Relaxed structures from a DFT study of the ligand transfer F* + SiHCl(CH3)2 → Cl* + SiHF(CH3)2, which hands Cl to a top Hf atom (originally bonded to 6 F) on amorphous HfF4

They can include metastable forms and reference structures, such as a clean host or a free molecule. Learned potentials proposed many of the starting structures, and made any amorphous part.

A slab (C2ClF84H7Hf21Si), relaxed in r2SCAN+rVV10 with the first 41 atoms held:
116
Lattice="11.8 0 0 0 11.8 0 0 0 27.5" pbc="T T F"
F 5.717 9.584 6
F 1.492 7.548 6.907
F 9.397 2.659 7.144
F 1.214 11.111 7.293
F 5.964 4.958 7.647
F 2.848 3.16 7.697
F 9.274 11.02 7.718
F 5.382 11.571 7.737
F 3.58 6.214 7.822
F 3.494 8.928 7.803
Hf 5.394 9.531 7.841
F 5.854 7.575 8.051
F 11.416 1.073 8.326
F 5.754 2.096 8.572
F 0.294 3.442 8.555
F 7.288 9.639 8.612
F 8.407 6.707 8.658
Hf 2.073 7.484 8.687
Hf 10.201 2.698 8.822
F 10.072 4.825 8.817
F 11.653 7.276 8.796
F 3.118 0.094 8.944
F 1.584 5.478 9.087
Hf 5.205 5.897 9.073
Hf 1.021 11.507 9.11
F 1.482 9.423 9.271
Hf 2.189 3.504 9.42
Hf 8.826 10.73 9.517
Hf 5.036 0.693 9.615
F 9.318 0.978 9.594
F 9.474 8.8 9.646
Hf 9.971 6.732 9.745
F 4.931 10.3 9.732
F 11.016 10.793 9.744
F 8.427 3.249 9.844
F 3.878 7.447 9.807
F 1.375 1.622 9.867
F 7.02 11.754 9.894
F 3.743 4.77 10.005
F 3.712 2.307 10.123
F 6.196 4.356 10.172
F 6.261 6.864 10.53
F 10.859 2.749 10.87
F 1.647 7.368 10.858
F 10.891 5.304 10.99
F 1.708 11.214 11.124
F 6.037 1.943 11.173
F 1.317 3.744 11.303
F 8.658 6.667 11.317
F 11.058 7.728 11.284
F 4.134 0.248 11.48
F 7.358 8.949 11.504
Hf 7.359 3.423 11.552
F 9.021 11.054 11.597
F 8.419 1.667 12.035
F 11.299 0.345 12.128
F 9.164 4.092 12.253
F 6.884 5.211 12.381
Hf 11.375 3.973 12.469
Hf 6.953 7.329 12.469
F 2.277 9.222 12.504
F 4.918 7.184 12.648
F 0.73 5.686 12.691
Hf 0.796 7.746 12.653
Hf 2.855 11.153 12.786
F 11.5 9.498 12.86
F 4.613 10.115 12.871
Hf 9.685 0.488 13.123
F 2.399 1.358 13.091
F 4.209 4.493 13.313
F 10.578 2.355 13.439
F 6.808 2.989 13.513
F 2.514 6.932 13.59
F 1.186 3.407 13.749
F 4.653 1.552 13.818
F 8.476 7.127 13.805
F 10.956 7.168 13.757
F 6.651 8.866 13.922
F 9.446 10.451 14.045
F 1.242 11.042 14.047
F 6.568 11.578 13.974
F 10.68 4.817 14.186
Hf 3.128 2.925 14.335
Hf 4.187 6.306 14.534
F 6.167 6.316 14.475
F 8.401 1.265 14.635
F 0.968 8.545 14.692
F 10.926 0.264 14.805
F 3.56 11.051 14.78
F 4.228 8.424 14.858
Hf 11.381 10.04 14.927
Hf 5.399 10.124 14.893
Hf 6.414 1.693 15.061
F 2.849 4.771 15.214
Hf 9.794 6.389 15.293
F 4.957 3.151 15.479
F 8.572 4.931 15.513
F 10.175 8.536 15.619
F 2.554 2.006 15.856
F 5.504 0.17 16.054
F 4.314 6.422 16.418
F 6.073 9.487 16.535
F 11.126 6.08 16.593
F 7.114 2.278 16.706
F 0.149 10.37 16.687
H 6.408 4.973 16.926
Cl 8.173 7.284 17.181
H 9.104 4.089 17.96
Si 7.146 5.575 18.04
C 8.466 4.495 18.744
H 5.366 7.079 18.796
H 7.995 3.65 19.255
C 6.047 6.383 19.286
H 9.083 5.034 19.465
H 5.446 5.62 19.788
H 6.621 6.918 20.044

A slab (C2ClF84H7Hf21Si), relaxed in r2SCAN+rVV10 with the first 41 atoms held:
116
Lattice="11.8 0 0 0 11.8 0 0 0 27.5" pbc="T T F"
F 5.717 9.584 6
F 1.492 7.548 6.907
F 9.397 2.659 7.144
F 1.214 11.111 7.293
F 5.964 4.958 7.647
F 2.848 3.16 7.697
F 9.274 11.02 7.718
F 5.382 11.571 7.737
F 3.58 6.214 7.822
F 3.494 8.928 7.803
Hf 5.394 9.531 7.841
F 5.854 7.575 8.051
F 11.416 1.073 8.326
F 5.754 2.096 8.572
F 0.294 3.442 8.555
F 7.288 9.639 8.612
F 8.407 6.707 8.658
Hf 2.073 7.484 8.687
Hf 10.201 2.698 8.822
F 10.072 4.825 8.817
F 11.653 7.276 8.796
F 3.118 0.094 8.944
F 1.584 5.478 9.087
Hf 5.205 5.897 9.073
Hf 1.021 11.507 9.11
F 1.482 9.423 9.271
Hf 2.189 3.504 9.42
Hf 8.826 10.73 9.517
Hf 5.036 0.693 9.615
F 9.318 0.978 9.594
F 9.474 8.8 9.646
Hf 9.971 6.732 9.745
F 4.931 10.3 9.732
F 11.016 10.793 9.744
F 8.427 3.249 9.844
F 3.878 7.447 9.807
F 1.375 1.622 9.867
F 7.02 11.754 9.894
F 3.743 4.77 10.005
F 3.712 2.307 10.123
F 6.196 4.356 10.172
F 6.244 6.87 10.547
F 10.846 2.768 10.879
F 1.639 7.352 10.861
F 10.891 5.322 10.99
F 1.744 11.199 11.122
F 6.019 1.927 11.16
F 1.282 3.804 11.296
F 8.671 6.633 11.322
F 11.057 7.745 11.278
F 4.179 0.218 11.471
F 7.415 8.936 11.491
Hf 7.333 3.406 11.554
F 9.029 11.056 11.596
F 8.397 1.656 12.028
F 11.293 0.409 12.118
F 9.125 4.091 12.217
F 6.848 5.177 12.415
Hf 7.013 7.306 12.437
Hf 11.323 3.996 12.485
F 2.327 9.213 12.494
Hf 0.804 7.764 12.655
F 0.638 5.715 12.792
F 5.062 7.018 12.847
F 11.588 9.565 12.821
Hf 2.92 11.13 12.781
F 2.364 1.357 12.945
F 4.681 10.064 12.859
Hf 9.681 0.5 13.12
F 4.038 4.373 13.289
F 10.491 2.398 13.465
F 6.719 2.901 13.496
F 2.534 6.898 13.526
F 1.091 3.361 13.743
F 10.863 7.343 13.731
F 4.556 1.33 13.82
F 8.371 6.8 13.863
F 6.726 8.741 13.935
F 9.512 10.449 14.025
F 1.285 11.119 14.01
F 6.589 11.465 13.983
F 10.49 4.923 14.126
Hf 3.043 2.809 14.292
F 8.353 1.231 14.623
Hf 4.077 6.169 14.669
F 1.016 8.566 14.663
F 10.939 0.312 14.793
F 3.543 10.847 14.783
F 5.94 5.77 14.884
F 4.297 8.301 14.886
Hf 5.423 9.99 14.908
Hf 11.467 10.106 14.905
Hf 6.337 1.555 15.02
F 2.77 4.604 15.269
F 4.863 2.987 15.43
Hf 9.873 6.56 15.383
F 10.285 8.646 15.692
F 2.432 1.834 15.771
F 5.448 0.026 16.035
Cl 9.018 4.228 16.35
F 11.419 6.286 16.43
F 3.835 6.472 16.516
F 6.212 9.382 16.504
F 8.482 7.085 16.572
F 0.305 10.474 16.629
F 6.964 2.099 16.708
H 5.856 4.413 17.552
H 6.417 6.095 17.61
C 6.449 5.131 18.118
Si 8.182 4.548 18.328
H 8.285 3.173 18.856
H 9.232 6.715 18.879
H 5.989 5.247 19.103
H 10.37 5.374 19.116
C 9.33 5.686 19.223
H 9.081 5.655 20.287

A slab (C2ClF84H7Hf21Si), relaxed in r2SCAN+rVV10 with the first 41 atoms held:
116
Lattice="11.8 0 0 0 11.8 0 0 0 27.5" pbc="T T F"
F 5.717 9.584 6
F 1.492 7.548 6.907
F 9.397 2.659 7.144
F 1.214 11.111 7.293
F 5.964 4.958 7.647
F 2.848 3.16 7.697
F 9.274 11.02 7.718
F 5.382 11.571 7.737
F 3.58 6.214 7.822
F 3.494 8.928 7.803
Hf 5.394 9.531 7.841
F 5.854 7.575 8.051
F 11.416 1.073 8.326
F 5.754 2.096 8.572
F 0.294 3.442 8.555
F 7.288 9.639 8.612
F 8.407 6.707 8.658
Hf 2.073 7.484 8.687
Hf 10.201 2.698 8.822
F 10.072 4.825 8.817
F 11.653 7.276 8.796
F 3.118 0.094 8.944
F 1.584 5.478 9.087
Hf 5.205 5.897 9.073
Hf 1.021 11.507 9.11
F 1.482 9.423 9.271
Hf 2.189 3.504 9.42
Hf 8.826 10.73 9.517
Hf 5.036 0.693 9.615
F 9.318 0.978 9.594
F 9.474 8.8 9.646
Hf 9.971 6.732 9.745
F 4.931 10.3 9.732
F 11.016 10.793 9.744
F 8.427 3.249 9.844
F 3.878 7.447 9.807
F 1.375 1.622 9.867
F 7.02 11.754 9.894
F 3.743 4.77 10.005
F 3.712 2.307 10.123
F 6.196 4.356 10.172
F 6.263 6.865 10.526
F 10.859 2.746 10.872
F 1.653 7.366 10.864
F 10.892 5.303 10.993
F 1.703 11.214 11.125
F 6.036 1.945 11.172
F 1.316 3.739 11.304
F 8.66 6.672 11.316
F 11.064 7.723 11.285
F 4.129 0.248 11.48
F 7.351 8.957 11.496
Hf 7.358 3.425 11.552
F 9.018 11.056 11.598
F 8.419 1.669 12.031
F 11.297 0.335 12.141
F 9.166 4.093 12.256
F 6.891 5.217 12.374
Hf 11.374 3.971 12.471
Hf 6.95 7.337 12.464
F 2.271 9.227 12.511
F 4.912 7.198 12.638
F 0.739 5.678 12.693
Hf 0.8 7.739 12.658
Hf 2.848 11.159 12.786
F 11.493 9.487 12.863
F 4.606 10.119 12.872
Hf 9.676 0.491 13.124
F 2.394 1.36 13.091
F 4.219 4.497 13.312
F 10.577 2.352 13.438
F 6.805 2.992 13.51
F 2.516 6.936 13.606
F 4.645 1.556 13.819
F 1.182 3.404 13.751
F 10.965 7.144 13.756
F 8.491 7.174 13.791
F 6.649 8.885 13.914
F 9.441 10.45 14.044
F 6.561 11.588 13.969
F 1.233 11.049 14.051
F 10.676 4.802 14.205
Hf 3.127 2.931 14.339
F 6.189 6.344 14.441
Hf 4.205 6.304 14.529
F 8.396 1.267 14.633
F 0.964 8.552 14.698
F 10.914 0.265 14.815
F 3.551 11.049 14.78
F 4.238 8.422 14.873
Hf 11.374 10.046 14.916
Hf 5.395 10.133 14.883
Hf 6.409 1.704 15.066
F 2.846 4.778 15.206
Hf 9.769 6.378 15.274
F 4.955 3.16 15.478
F 8.493 4.976 15.465
F 10.184 8.521 15.597
F 2.553 2.006 15.855
F 5.496 0.174 16.051
F 4.385 6.374 16.402
F 6.087 9.509 16.532
F 11.062 6.116 16.627
F 7.111 2.264 16.71
F 0.111 10.35 16.699
Cl 8.053 7.217 17.148
H 8.753 10.042 17.215
H 11.08 8.24 18.154
Si 8.715 8.957 18.221
C 10.372 8.551 18.921
H 6.424 9.351 19.015
H 10.781 9.437 19.414
C 7.398 9.226 19.487
H 10.289 7.751 19.659
H 7.623 10.13 20.058
H 7.349 8.388 20.184
